Relaxed point defects in MgCdO2 (R-3m)

Each is one defect in a periodic cell, named by the atoms that it adds and removes. Nearby atoms may have rearranged, and its site needn't be the most stable one. Unless it was free, the lattice is the bulk crystal's, which may come from another functional.

One O vacancy (Cd35Mg35O69, charge +2), relaxed in r2SCAN:
139
Lattice="10.986 -0.9061 -5.2389 1.5694 6.3428 -10.4777 -1.5694 11.7794 5.2389" pbc="T T T"
O 11.009 6.33 -14.534
Cd 10.942 4.501 -13.15
Cd 9.389 7.264 -13.109
Cd 10.976 9.982 -13.105
O 6.296 5.432 -11.617
O 9.498 5.447 -11.635
O 11.013 8.084 -11.636
O 7.842 8.152 -11.612
O 9.418 10.862 -11.619
O 10.993 13.593 -11.599
Mg 9.435 3.632 -10.489
Mg 4.722 6.331 -10.49
Mg 7.813 6.352 -10.473
Mg 6.268 9.061 -10.476
Mg 9.382 9.087 -10.473
Mg 7.841 11.781 -10.478
Mg 10.99 11.771 -10.484
Mg 9.41 14.481 -10.49
Mg 10.828 6.435 -10.368
O 7.88 4.544 -9.353
O 11.047 4.568 -9.437
O 10.985 9.937 -9.355
O 6.27 12.683 -9.352
O 4.727 4.519 -9.345
O 3.109 7.23 -9.296
O 6.261 7.242 -9.337
O 9.369 7.275 -9.316
O 4.691 9.966 -9.347
O 7.832 9.974 -9.343
O 9.419 12.681 -9.34
O 7.843 15.398 -9.345
Cd 7.844 2.715 -7.868
Cd 3.188 5.405 -7.912
Cd 6.292 5.437 -7.86
Cd 1.567 8.212 -7.913
Cd 4.725 8.171 -7.866
Cd 3.147 10.889 -7.867
Cd 6.28 10.881 -7.862
Cd 9.417 10.865 -7.859
Cd 4.712 13.591 -7.868
Cd 7.843 13.575 -7.864
Cd 6.264 16.309 -7.867
Cd 10.973 2.717 -7.846
Cd 9.407 5.431 -7.847
Cd 7.832 8.172 -7.842
O 10.985 0.903 -6.356
O 6.26 3.635 -6.387
O 9.411 3.633 -6.388
O 3.094 3.685 -6.393
O 7.825 6.347 -6.374
O 4.623 6.353 -6.393
O 3.102 8.988 -6.395
O 6.268 9.066 -6.362
O 9.413 9.066 -6.374
O 1.57 11.756 -6.388
O 4.709 11.768 -6.379
O 7.859 11.792 -6.373
O 3.152 14.486 -6.383
O 6.304 14.506 -6.386
O 9.47 14.562 -6.393
Mg 9.41 1.83 -5.253
Mg 4.692 4.539 -5.251
Mg 1.569 9.952 -5.253
Mg 1.59 15.382 -5.256
Mg 6.275 1.817 -5.245
Mg 7.835 4.54 -5.241
Mg 6.31 7.265 -5.224
Mg 9.415 7.256 -5.235
Mg 4.741 9.997 -5.228
Mg 7.854 9.97 -5.227
Mg 9.413 12.646 -5.227
Mg 3.146 12.677 -5.248
Mg 6.291 12.693 -5.24
Mg 4.725 15.394 -5.248
Mg 1.571 4.349 -5.126
Mg 3.293 7.341 -5.126
O 3.077 5.471 -4.198
O 1.566 8.09 -4.199
O 1.573 2.667 -4.071
O 4.682 2.732 -4.113
O 7.843 2.728 -4.109
O 9.405 5.443 -4.11
O 6.244 5.451 -4.112
O 4.748 8.183 -4.073
O 7.853 8.157 -4.094
O 3.14 10.844 -4.116
O 6.292 10.891 -4.096
O 9.418 10.866 -4.09
O 1.58 13.582 -4.106
O 4.724 13.587 -4.109
O 7.882 13.612 -4.109
O 0.005 16.331 -4.056
Cd 4.699 0.907 -2.623
Cd 3.147 3.621 -2.607
Cd 6.271 3.627 -2.63
Cd 1.568 6.345 -2.637
Cd 4.714 6.335 -2.607
Cd 7.847 6.345 -2.619
Cd 0.003 9.073 -2.606
Cd 3.135 9.073 -2.608
Cd 6.3 9.075 -2.601
Cd 9.423 9.054 -2.613
Cd 1.571 11.773 -2.63
Cd 4.712 11.779 -2.621
Cd 7.853 11.782 -2.613
Cd 0.003 14.465 -2.629
Cd 3.147 14.48 -2.626
O 1.563 4.53 -1.164
O 3.138 7.249 -1.165
O -0.01 7.251 -1.163
O 3.128 1.8 -1.122
O 4.698 4.527 -1.148
O 6.281 7.244 -1.138
O 1.569 9.964 -1.148
O 4.71 9.972 -1.14
O 7.857 9.967 -1.111
O 0.004 12.687 -1.131
O 3.136 12.693 -1.141
O 6.288 12.688 -1.125
Mg 1.567 2.731 -0.015
Mg -0.004 5.449 -0.004
Mg 3.132 5.442 -0.004
Mg 1.568 8.152 -0.001
Mg 4.705 8.152 -0.005
Mg -0.002 10.866 0.007
Mg 3.141 10.867 0.001
Mg 6.263 10.87 -0.013
Mg 9.417 10.868 -0.009
Mg 1.577 13.548 0.008
O -0.006 3.636 1.125
O 1.564 6.343 1.118
O 0.001 9.057 1.133
O 3.14 9.055 1.125
O 1.576 11.766 1.139
O 4.71 11.782 1.136
Cd 0 7.247 2.612
Cd 1.572 9.955 2.614
Cd -0.001 12.658 2.64
O 0.007 10.861 4.125

One O vacancy (Cd35Mg35O69, charge +1, atomic moments summing to 0.6 μB), relaxed in r2SCAN:
139
Lattice="10.986 -0.9061 -5.2389 1.5694 6.3428 -10.4777 -1.5694 11.7794 5.2389" pbc="T T T"
O 10.982 6.342 -14.598
Cd 11.031 4.549 -13.099
Cd 9.406 7.25 -13.115
Cd 10.987 9.957 -13.106
O 6.286 5.426 -11.614
O 9.454 5.443 -11.621
O 7.847 8.148 -11.617
O 10.993 8.112 -11.623
O 9.419 10.86 -11.622
O 10.991 13.579 -11.619
Mg 9.426 3.624 -10.493
Mg 4.71 6.331 -10.484
Mg 7.819 6.344 -10.478
Mg 6.274 9.056 -10.482
Mg 9.394 9.077 -10.481
Mg 7.848 11.779 -10.48
Mg 10.991 11.768 -10.488
Mg 9.42 14.489 -10.484
Mg 10.85 6.416 -10.399
O 11.036 4.555 -9.429
O 3.142 7.244 -9.361
O 10.988 9.939 -9.352
O 4.705 9.966 -9.352
O 6.277 12.685 -9.351
O 4.697 4.533 -9.324
O 7.866 4.534 -9.347
O 6.273 7.243 -9.344
O 9.384 7.262 -9.32
O 7.84 9.968 -9.349
O 9.42 12.673 -9.347
O 7.871 15.411 -9.322
Cd 7.841 2.712 -7.867
Cd 10.975 2.714 -7.855
Cd 6.273 5.435 -7.862
Cd 9.409 5.422 -7.852
Cd 3.1 5.453 -7.862
Cd 1.57 8.103 -7.862
Cd 4.715 8.158 -7.876
Cd 7.835 8.161 -7.85
Cd 3.141 10.864 -7.867
Cd 6.281 10.876 -7.865
Cd 9.418 10.864 -7.864
Cd 4.712 13.586 -7.865
Cd 7.855 13.589 -7.865
Cd 6.284 16.306 -7.864
O 10.987 0.902 -6.381
O 3.112 3.644 -6.383
O 6.268 3.628 -6.383
O 9.42 3.621 -6.383
O 7.836 6.337 -6.377
O 4.67 6.352 -6.381
O 3.13 9.017 -6.384
O 6.273 9.059 -6.372
O 9.417 9.056 -6.38
O 1.572 11.757 -6.385
O 4.707 11.77 -6.382
O 7.853 11.783 -6.38
O 3.145 14.489 -6.379
O 6.292 14.498 -6.383
O 9.449 14.519 -6.383
Mg 4.699 4.531 -5.254
Mg 1.571 9.951 -5.256
Mg 6.276 1.812 -5.248
Mg 9.417 1.809 -5.246
Mg 1.571 4.368 -5.16
Mg 7.841 4.528 -5.242
Mg 9.418 7.244 -5.241
Mg 3.275 7.323 -5.158
Mg 6.306 7.253 -5.236
Mg 4.732 9.987 -5.239
Mg 7.852 9.964 -5.238
Mg 3.141 12.676 -5.248
Mg 6.284 12.689 -5.245
Mg 9.412 12.65 -5.239
Mg 1.578 15.391 -5.249
Mg 4.712 15.396 -5.244
O 3.089 5.46 -4.189
O 1.57 8.093 -4.191
O 1.572 2.675 -4.082
O 4.691 2.725 -4.112
O 7.843 2.721 -4.112
O 6.256 5.442 -4.108
O 9.414 5.429 -4.112
O 7.853 8.149 -4.105
O 4.741 8.171 -4.079
O 3.141 10.847 -4.111
O 6.285 10.881 -4.106
O 9.417 10.862 -4.105
O 1.576 13.576 -4.111
O 4.713 13.587 -4.111
O 7.868 13.603 -4.111
O 0.006 16.296 -4.12
Cd 4.704 0.9 -2.625
Cd 3.148 3.619 -2.614
Cd 6.278 3.618 -2.63
Cd 1.569 6.338 -2.64
Cd 4.716 6.332 -2.611
Cd 7.851 6.336 -2.623
Cd 9.424 9.048 -2.624
Cd 0.006 9.064 -2.615
Cd 3.138 9.066 -2.612
Cd 6.297 9.067 -2.61
Cd 1.571 11.774 -2.63
Cd 4.711 11.776 -2.623
Cd 7.85 11.778 -2.623
Cd 0.003 14.479 -2.638
Cd 3.136 14.493 -2.627
O 1.565 4.523 -1.157
O -0.003 7.242 -1.162
O 3.14 7.243 -1.161
O 3.142 1.805 -1.14
O 4.704 4.528 -1.149
O 6.283 7.246 -1.135
O 1.573 9.956 -1.149
O 4.714 9.964 -1.135
O 7.854 9.963 -1.138
O 0.003 12.679 -1.139
O 3.138 12.685 -1.144
O 6.278 12.686 -1.142
Mg 1.568 2.713 -0.01
Mg 0 5.431 -0.001
Mg 3.137 5.435 -0.004
Mg 1.572 8.145 -0.004
Mg 4.716 8.153 0
Mg 0 10.862 -0.001
Mg 3.145 10.864 -0.001
Mg 6.278 10.869 -0.006
Mg 9.418 10.865 -0.022
Mg 1.579 13.555 -0.002
O 0 3.599 1.148
O 1.568 6.334 1.122
O 0.005 9.048 1.125
O 3.146 9.051 1.126
O 1.575 11.763 1.129
O 4.706 11.779 1.132
Cd 0.003 7.238 2.612
Cd 1.576 9.953 2.611
Cd 0.003 12.661 2.626
O 0.008 10.859 4.098
